Relaxed structures from a DFT study of the aqueous cleavage of the Hf-O bond of Hf(OH)3-OY(OH)2(H2O) (a cluster model of doped or mixed HfO2) by acid hydrolysis with H3O⁺; 3 further explicit waters, hydrolysis

They can include metastable forms and fragments. Learned potentials proposed many of the starting structures.

The reactants' complex (16 H, 1 Hf, 11 O and 1 Y atoms, charge +1, singlet), relaxed in B3LYP-D4 in a continuum of water:
29
pbc="F F F"
O -1.764 -0.455 2.134
Y -1.745 0.428 -0.055
O -3.541 -0.381 -0.762
O -2.831 2.428 0.665
O -0.197 -1.178 -0.451
Hf 1.884 -1.027 -0.997
O 1.832 -3.05 -1.091
O 2.082 -0.062 0.833
O 3.797 -0.847 -1.458
O 0.702 -0.936 2.985
O 0.103 1.729 0.794
O 1.204 0.087 -2.585
O -1.026 1.355 -2.106
H -0.856 -0.656 2.51
H -4.406 -0.665 -1.07
H -2.445 3.048 1.304
H -3.794 2.504 0.757
H 2.635 -3.543 -1.311
H -2.261 0 2.832
H 4.732 -0.785 -1.669
H 1.261 -0.665 2.208
H 2.96 0.272 1.07
H 0.88 -1.88 3.113
H 0.919 1.153 0.841
H 0.358 2.519 0.294
H -0.535 -2.081 -0.358
H 1.842 0.5 -3.183
H -0.16 0.909 -2.383
H -1.631 1.277 -2.859

The products' complex (16 H, 1 Hf, 11 O and 1 Y atoms, charge +1, singlet), relaxed in B3LYP-D4 in a continuum of water:
29
pbc="F F F"
O 0.912 2.176 -2.902
Y 1.14 0.152 -1.669
O 1.708 -0.848 -3.413
O 3.392 0.585 -1.03
O 1.198 -1.54 -0.07
Hf -1.73 -0.709 2.243
O -0.711 1.094 2.197
O -3.575 -0.82 3.069
O -0.848 -1.202 3.993
O -0.956 -2.31 1.2
O 0.61 1.689 0.04
O -2.475 -0.098 0.363
O -1.115 -0.329 -1.77
H 0.832 2.154 -3.869
H 1.986 -1.14 -4.286
H 3.621 1.294 -0.408
H 4.129 0.526 -1.659
H -0.198 1.313 2.988
H 0.332 2.893 -2.599
H -0.03 -1.15 4.499
H 0.373 -1.856 0.424
H -4.357 -0.696 2.513
H -0.728 -3.106 1.703
H 0.096 1.472 0.888
H 0.52 2.641 -0.11
H 1.94 -1.602 0.55
H -1.447 -1.084 -2.279
H -2.928 0.755 0.307
H -1.689 -0.254 -0.915
